Relaxed structures: Fd-3m SrPd2(111) on R-3m Bi2Te2Se(0001)

4 cells of SrPd2(111) on 7 of Bi2Te2Se(0001), with [01-1] along [41-50]; the film is strained by +2.9% and +2.9% in the plane and −2.3% along its normal. The learned potential PET-MAD placed the film on the substrate, for up to three pairs of terminations. DFT then relaxed up to 6 Å on each side of the interface, with the rest of the substrate held and the rest of the film rigid, and the same atoms of each slab alone.

The interface (42 Bi, 48 Pd, 21 Se, 24 Sr and 42 Te atoms), relaxed in r2SCAN+rVV10:
177
Lattice="-2.1532 11.1881 0 -8.6126 -7.4588 0 0 0 56" pbc="T T F"
Te -6.451 -3.725 6.797
Te -8.604 0.005 6.797
Te -4.298 0.005 6.797
Te -10.757 3.734 6.797
Te -6.451 3.734 6.797
Te -2.145 3.734 6.797
Te -4.298 7.463 6.797
Bi -8.606 -2.481 8.552
Bi -4.3 -2.481 8.552
Bi -6.453 1.248 8.552
Bi -2.147 1.248 8.552
Bi -8.606 4.977 8.552
Bi -4.3 4.977 8.552
Bi -2.147 8.707 8.552
Se -8.608 -4.969 10.403
Se -6.455 -1.24 10.403
Se -2.148 -1.24 10.403
Se -8.608 2.49 10.403
Se -4.302 2.49 10.403
Se -6.455 6.219 10.403
Se -2.148 6.219 10.403
Bi -6.46 -3.729 12.24
Bi -8.613 0 12.24
Bi -4.306 0 12.24
Bi 0 0 12.24
Bi -6.46 3.729 12.24
Bi -2.153 3.729 12.24
Bi -4.306 7.459 12.24
Te -8.613 -2.486 13.998
Te -4.306 -2.486 13.998
Te -6.46 1.243 13.998
Te -2.153 1.243 13.998
Te -8.613 4.973 13.998
Te -4.306 4.973 13.998
Te -2.153 8.702 13.998
Te -8.613 -4.973 17.103
Te -6.46 -1.243 17.103
Te -2.153 -1.243 17.103
Te -8.613 2.486 17.103
Te -4.306 2.486 17.103
Te -6.46 6.216 17.103
Te -2.153 6.216 17.103
Bi -6.46 -3.729 18.861
Bi -8.613 0 18.861
Bi -4.306 0 18.861
Bi 0 0 18.861
Bi -6.46 3.729 18.861
Bi -2.153 3.729 18.861
Bi -4.306 7.459 18.861
Se -8.613 -2.486 20.708
Se -4.306 -2.486 20.708
Se -6.46 1.243 20.708
Se -2.153 1.243 20.708
Se -8.613 4.973 20.708
Se -4.306 4.973 20.708
Se -2.153 8.702 20.708
Bi -8.613 -4.973 22.555
Bi -6.46 -1.243 22.555
Bi -2.153 -1.243 22.555
Bi -8.613 2.486 22.555
Bi -4.306 2.486 22.555
Bi -6.46 6.216 22.555
Bi -2.153 6.216 22.555
Te -6.46 -3.729 24.313
Te -8.613 0 24.313
Te -4.306 0 24.313
Te 0 0 24.313
Te -6.46 3.729 24.313
Te -2.153 3.729 24.313
Te -4.306 7.459 24.313
Te -8.613 -2.486 27.418
Te -4.306 -2.486 27.418
Te -6.46 1.243 27.418
Te -2.153 1.243 27.418
Te -8.613 4.973 27.418
Te -4.306 4.973 27.418
Te -2.153 8.702 27.418
Bi -8.613 -4.973 29.176
Bi -6.46 -1.243 29.176
Bi -2.153 -1.243 29.176
Bi -8.613 2.486 29.176
Bi -4.306 2.486 29.176
Bi -6.46 6.216 29.176
Bi -2.153 6.216 29.176
Se -0.002 0.009 31.024
Se -2.153 3.659 31.029
Se -6.511 3.772 31.033
Se -4.247 7.494 31.037
Se -6.465 -3.741 31.113
Se -8.634 0.013 31.114
Se -4.287 0.011 31.12
Bi -4.301 4.974 32.679
Bi -4.279 -2.629 32.822
Bi -8.758 -2.427 32.822
Bi -6.337 1.356 32.823
Bi -2.105 1.153 32.89
Bi -8.716 4.988 32.876
Bi -2.091 8.797 32.868
Te -6.46 -1.228 34.457
Te -3.985 2.636 34.647
Te -6.492 5.88 34.631
Te -2.428 6.43 34.631
Te -8.756 -4.865 34.813
Te -2.163 -1.407 34.808
Te -8.473 2.58 34.797
Pd -2.151 2.475 36.683
Pd -7.549 4.37 36.678
Pd -3.212 8.093 36.678
Pd -6.466 -1.246 36.943
Sr -0.002 0.01 37.018
Sr -4.207 -3.325 37.087
Sr -9.397 -2.144 37.087
Sr -5.801 1.746 37.075
Pd -3.265 3.728 38.841
Pd -5.915 4.695 38.844
Pd -3.75 6.508 38.844
Pd -6.462 -5.571 38.876
Pd -9.137 -4.705 38.886
Pd -2.123 -1.825 38.876
Pd -10.209 0.917 38.875
Pd -2.717 0.928 38.876
Pd -8.124 2.809 38.879
Pd -6.975 -2.828 39.016
Pd -4.83 -0.895 39.011
Pd -7.581 -0.007 39.017
Sr -0.004 -0.001 40.489
Sr -5.369 1.89 40.499
Sr -1.112 5.592 40.506
Sr -6.449 7.429 40.505
Pd -7.557 -4.396 41.117
Pd -3.187 -0.623 41.115
Pd -8.642 1.281 41.116
Pd -4.311 4.971 41.074
Sr -2.157 2.485 41.546
Sr -7.54 4.35 41.546
Sr -3.232 8.082 41.545
Sr -6.461 -1.242 41.621
Pd -8.08 -5.905 43.287
Pd -5.924 -4.039 43.288
Pd -8.614 -3.108 43.287
Pd -3.773 -2.176 43.287
Pd -9.156 -0.311 43.287
Pd -1.617 -0.309 43.288
Pd -4.307 0.622 43.287
Pd -7 1.555 43.288
Pd -9.69 2.486 43.287
Pd -4.85 3.418 43.287
Pd -2.694 5.285 43.288
Pd -5.384 6.216 43.287
Sr -6.465 -1.245 44.968
Sr -2.159 2.485 44.968
Sr -7.541 4.349 44.968
Sr -3.235 8.079 44.968
Pd -4.31 -3.727 45.494
Pd -0.004 0.002 45.494
Pd -5.387 1.867 45.494
Pd -1.081 5.596 45.494
Sr -7.541 -4.35 45.941
Sr -3.235 -0.621 45.941
Sr -8.618 1.244 45.941
Sr -4.312 4.973 45.941
Pd -5.401 -2.466 47.683
Pd -8.065 -1.544 47.682
Pd -5.936 0.298 47.683
Pd -1.095 1.264 47.683
Pd -3.759 2.185 47.682
Pd -6.478 3.128 47.683
Pd -9.142 4.05 47.682
Pd -1.63 4.028 47.683
Pd -7.013 5.892 47.683
Pd -2.171 6.858 47.683
Pd -4.835 7.779 47.682
Pd -2.707 9.622 47.683
Sr -7.547 -4.335 49.245
Sr -3.241 -0.605 49.245
Sr -8.624 1.259 49.245
Sr -4.317 4.989 49.245

The strained slab of Fd-3m SrPd2(111) alone (48 Pd and 24 Sr atoms), relaxed in r2SCAN+rVV10:
72
Lattice="-2.1532 11.1881 0 -8.6126 -7.4588 0 0 0 25.6" pbc="T T F"
Pd -6.457 -1.232 6.568
Pd -2.154 2.493 6.567
Pd -7.536 4.363 6.567
Pd -3.227 8.089 6.567
Sr -4.306 -3.722 6.82
Sr -0.012 -0.001 6.818
Sr -5.39 1.877 6.819
Sr -1.08 5.59 6.822
Pd -6.479 -5.574 8.659
Pd -9.13 -4.653 8.658
Pd -7.007 -2.813 8.659
Pd -2.171 -1.847 8.659
Pd -4.822 -0.929 8.659
Pd -7.553 0.021 8.659
Pd -10.205 0.938 8.659
Pd -2.699 0.914 8.659
Pd -8.083 2.781 8.658
Pd -3.249 3.747 8.659
Pd -5.9 4.667 8.658
Pd -3.776 6.508 8.658
Sr -4.312 -3.733 10.283
Sr -0.002 0 10.282
Sr -5.385 1.861 10.284
Sr -1.082 5.596 10.284
Pd -7.54 -4.352 10.856
Pd -3.232 -0.624 10.856
Pd -8.615 1.242 10.856
Pd -4.309 4.971 10.856
Sr -6.464 -1.244 11.33
Sr -2.155 2.488 11.33
Sr -7.54 4.351 11.329
Sr -3.236 8.084 11.329
Pd -8.08 -5.905 13.042
Pd -5.925 -4.038 13.043
Pd -8.614 -3.107 13.042
Pd -3.774 -2.175 13.042
Pd -9.157 -0.31 13.042
Pd -1.618 -0.309 13.043
Pd -4.308 0.622 13.042
Pd -7.001 1.556 13.043
Pd -9.691 2.487 13.042
Pd -4.851 3.419 13.042
Pd -2.695 5.285 13.043
Pd -5.385 6.216 13.042
Sr -6.466 -1.244 14.723
Sr -2.159 2.485 14.723
Sr -7.542 4.35 14.723
Sr -3.236 8.079 14.723
Pd -4.311 -3.727 15.249
Pd -0.005 0.003 15.249
Pd -5.388 1.868 15.249
Pd -1.081 5.597 15.249
Sr -7.542 -4.35 15.695
Sr -3.236 -0.62 15.695
Sr -8.619 1.244 15.695
Sr -4.312 4.974 15.695
Pd -5.402 -2.465 17.437
Pd -8.066 -1.544 17.437
Pd -5.937 0.299 17.437
Pd -1.095 1.264 17.437
Pd -3.76 2.186 17.437
Pd -6.478 3.129 17.437
Pd -1.631 4.028 17.437
Pd -9.143 4.05 17.437
Pd -7.014 5.893 17.437
Pd -2.172 6.858 17.437
Pd -4.836 7.78 17.437
Pd -2.707 9.622 17.437
Sr -7.548 -4.334 19
Sr -3.242 -0.605 19
Sr -8.624 1.26 19
Sr -4.318 4.989 19

The interface (42 Bi, 48 Pd, 21 Se, 24 Sr and 42 Te atoms), relaxed in r2SCAN+rVV10:
177
Lattice="-2.1532 11.1881 0 -8.6126 -7.4588 0 0 0 56" pbc="T T F"
Te -6.451 -3.725 6.601
Te -8.604 0.005 6.601
Te -4.298 0.005 6.601
Te -10.757 3.734 6.601
Te -6.451 3.734 6.601
Te -2.145 3.734 6.601
Te -4.298 7.463 6.601
Bi -8.606 -2.481 8.356
Bi -4.3 -2.481 8.356
Bi -6.453 1.248 8.356
Bi -2.147 1.248 8.356
Bi -8.606 4.977 8.356
Bi -4.3 4.977 8.356
Bi -2.147 8.707 8.356
Se -8.608 -4.969 10.207
Se -6.455 -1.24 10.207
Se -2.148 -1.24 10.207
Se -8.608 2.49 10.207
Se -4.302 2.49 10.207
Se -6.455 6.219 10.207
Se -2.148 6.219 10.207
Bi -6.46 -3.729 12.043
Bi -8.613 0 12.043
Bi -4.306 0 12.043
Bi 0 0 12.043
Bi -6.46 3.729 12.043
Bi -2.153 3.729 12.043
Bi -4.306 7.459 12.043
Te -8.613 -2.486 13.802
Te -4.306 -2.486 13.802
Te -6.46 1.243 13.802
Te -2.153 1.243 13.802
Te -8.613 4.973 13.802
Te -4.306 4.973 13.802
Te -2.153 8.702 13.802
Te -8.613 -4.973 16.907
Te -6.46 -1.243 16.907
Te -2.153 -1.243 16.907
Te -8.613 2.486 16.907
Te -4.306 2.486 16.907
Te -6.46 6.216 16.907
Te -2.153 6.216 16.907
Bi -6.46 -3.729 18.665
Bi -8.613 0 18.665
Bi -4.306 0 18.665
Bi 0 0 18.665
Bi -6.46 3.729 18.665
Bi -2.153 3.729 18.665
Bi -4.306 7.459 18.665
Se -8.613 -2.486 20.512
Se -4.306 -2.486 20.512
Se -6.46 1.243 20.512
Se -2.153 1.243 20.512
Se -8.613 4.973 20.512
Se -4.306 4.973 20.512
Se -2.153 8.702 20.512
Bi -8.613 -4.973 22.358
Bi -6.46 -1.243 22.358
Bi -2.153 -1.243 22.358
Bi -8.613 2.486 22.358
Bi -4.306 2.486 22.358
Bi -6.46 6.216 22.358
Bi -2.153 6.216 22.358
Te -6.46 -3.729 24.117
Te -8.613 0 24.117
Te -4.306 0 24.117
Te 0 0 24.117
Te -6.46 3.729 24.117
Te -2.153 3.729 24.117
Te -4.306 7.459 24.117
Te -8.613 -2.486 27.221
Te -4.306 -2.486 27.221
Te -6.46 1.243 27.221
Te -2.153 1.243 27.221
Te -8.613 4.973 27.221
Te -4.306 4.973 27.221
Te -2.153 8.702 27.221
Bi -8.613 -4.973 28.98
Bi -6.46 -1.243 28.98
Bi -2.153 -1.243 28.98
Bi -8.613 2.486 28.98
Bi -4.306 2.486 28.98
Bi -6.46 6.216 28.98
Bi -2.153 6.216 28.98
Se -4.312 7.46 30.847
Se -6.462 -3.734 30.922
Se -8.657 -0.04 30.902
Se -4.243 -0.003 30.901
Se -0.004 0.014 30.924
Se -2.152 3.731 30.919
Se -6.484 3.79 30.902
Bi -6.457 1.249 32.513
Bi -8.521 -2.478 32.622
Bi -4.277 -2.496 32.635
Bi -2.198 1.323 32.629
Bi -8.649 4.899 32.628
Bi -4.294 5.012 32.632
Bi -2.192 8.699 32.632
Te -6.332 -1.146 34.364
Te -8.62 2.331 34.362
Te -4.46 2.573 34.366
Te -2.173 -1.214 34.482
Te -6.472 6.226 34.475
Te -2.148 6.225 34.469
Te -8.618 -4.969 34.6
Sr -8.278 -2.188 36.736
Sr -2.623 1.388 36.768
Sr -8.451 4.512 36.752
Sr -4.289 7.464 36.817
Pd -4.777 -2.786 38.62
Pd -5.287 -0.004 38.614
Pd -8.046 0.887 38.62
Pd -5.887 2.825 38.608
Pd -3.74 4.65 38.622
Pd -6.365 5.632 38.646
Pd -1.629 6.529 38.647
Pd -2.095 9.287 38.629
Pd -6.991 -4.564 38.69
Pd -2.619 -0.996 38.651
Pd -0.385 0.905 38.679
Pd -1.107 3.622 38.695
Sr -7.459 -1.829 40.181
Sr -3.229 1.849 40.206
Sr -8.539 3.673 40.19
Sr -4.252 7.447 40.26
Pd -5.319 -4.348 40.818
Pd -1.014 -0.65 40.82
Pd -6.406 1.232 40.794
Pd -2.125 4.962 40.821
Sr -8.56 -4.984 41.347
Sr -4.261 -1.252 41.306
Sr -9.625 0.605 41.31
Sr -5.342 4.329 41.304
Pd -6.408 -3.126 42.993
Pd -9.101 -2.192 42.994
Pd -6.95 -0.329 42.993
Pd -2.101 0.604 42.993
Pd -4.794 1.537 42.994
Pd -7.484 2.468 42.993
Pd -10.177 3.402 42.994
Pd -2.644 3.4 42.993
Pd -8.027 5.265 42.993
Pd -3.178 6.198 42.993
Pd -5.871 7.131 42.994
Pd -3.721 8.994 42.993
Sr -8.56 -4.991 44.675
Sr -4.253 -1.261 44.675
Sr -9.636 0.604 44.675
Sr -5.33 4.333 44.675
Pd -7.486 -1.882 45.167
Pd -3.179 1.847 45.167
Pd -8.562 3.712 45.167
Pd -4.256 7.441 45.167
Sr -5.331 -4.37 45.72
Sr -1.025 -0.641 45.72
Sr -6.407 1.224 45.72
Sr -2.101 4.953 45.72
Pd -7.478 -6.244 47.336
Pd -8.016 -3.421 47.336
Pd -3.172 -2.514 47.336
Pd -5.888 -1.571 47.335
Pd -8.555 -0.65 47.336
Pd -3.71 0.309 47.336
Pd -9.093 2.173 47.336
Pd -1.581 2.159 47.335
Pd -4.248 3.08 47.336
Pd -6.964 4.023 47.335
Pd -4.786 5.903 47.336
Pd -2.658 7.753 47.335
Sr -5.33 -4.37 49.161
Sr -1.024 -0.64 49.161
Sr -6.407 1.224 49.161
Sr -2.1 4.954 49.161
Pd -8.565 -4.986 49.424
Pd -4.258 -1.257 49.424
Pd -9.641 0.608 49.424
Pd -5.335 4.337 49.424

The strained slab of Fd-3m SrPd2(111) alone (48 Pd and 24 Sr atoms), relaxed in r2SCAN+rVV10:
72
Lattice="-2.1532 11.1881 0 -8.6126 -7.4588 0 0 0 25.6" pbc="T T F"
Sr -7.478 -1.872 6.586
Sr -3.172 1.858 6.586
Sr -8.555 3.722 6.586
Sr -4.249 7.452 6.586
Pd -6.949 -4.678 8.159
Pd -4.784 -2.802 8.155
Pd -2.643 -0.949 8.159
Pd -5.321 -0.022 8.158
Pd -8.026 0.916 8.159
Pd -0.478 0.928 8.155
Pd -5.86 2.792 8.155
Pd -1.014 3.707 8.158
Pd -3.72 4.645 8.159
Pd -6.397 5.572 8.158
Pd -1.554 6.522 8.155
Pd -2.091 9.301 8.158
Sr -7.479 -1.882 9.904
Sr -3.173 1.848 9.904
Sr -8.556 3.713 9.904
Sr -4.249 7.442 9.904
Pd -5.325 -4.367 10.347
Pd -1.018 -0.638 10.347
Pd -6.401 1.227 10.347
Pd -2.095 4.956 10.347
Sr -8.556 -4.987 10.876
Sr -4.25 -1.258 10.876
Sr -9.632 0.607 10.876
Sr -5.326 4.336 10.876
Pd -6.399 -3.123 12.564
Pd -9.092 -2.189 12.565
Pd -6.941 -0.326 12.564
Pd -2.092 0.607 12.564
Pd -4.785 1.541 12.565
Pd -7.475 2.472 12.564
Pd -10.168 3.405 12.565
Pd -2.635 3.403 12.564
Pd -8.018 5.268 12.564
Pd -3.169 6.201 12.564
Pd -5.862 7.135 12.565
Pd -3.711 8.998 12.564
Sr -8.551 -4.987 14.245
Sr -4.244 -1.258 14.245
Sr -9.627 0.607 14.245
Sr -5.321 4.336 14.245
Pd -7.476 -1.879 14.738
Pd -3.17 1.851 14.738
Pd -8.553 3.715 14.738
Pd -4.247 7.445 14.738
Sr -5.322 -4.367 15.291
Sr -1.016 -0.638 15.291
Sr -6.398 1.227 15.291
Sr -2.092 4.956 15.291
Pd -7.469 -6.24 16.906
Pd -8.007 -3.417 16.906
Pd -3.163 -2.511 16.906
Pd -5.879 -1.567 16.906
Pd -8.546 -0.646 16.906
Pd -3.701 0.312 16.906
Pd -9.084 2.176 16.906
Pd -1.572 2.162 16.906
Pd -4.239 3.083 16.906
Pd -6.955 4.027 16.906
Pd -4.777 5.906 16.906
Pd -2.649 7.756 16.906
Sr -5.321 -4.366 18.732
Sr -1.014 -0.637 18.732
Sr -6.397 1.228 18.732
Sr -2.091 4.957 18.732
Pd -8.555 -4.983 18.995
Pd -4.249 -1.254 18.995
Pd -9.632 0.611 18.995
Pd -5.326 4.34 18.995
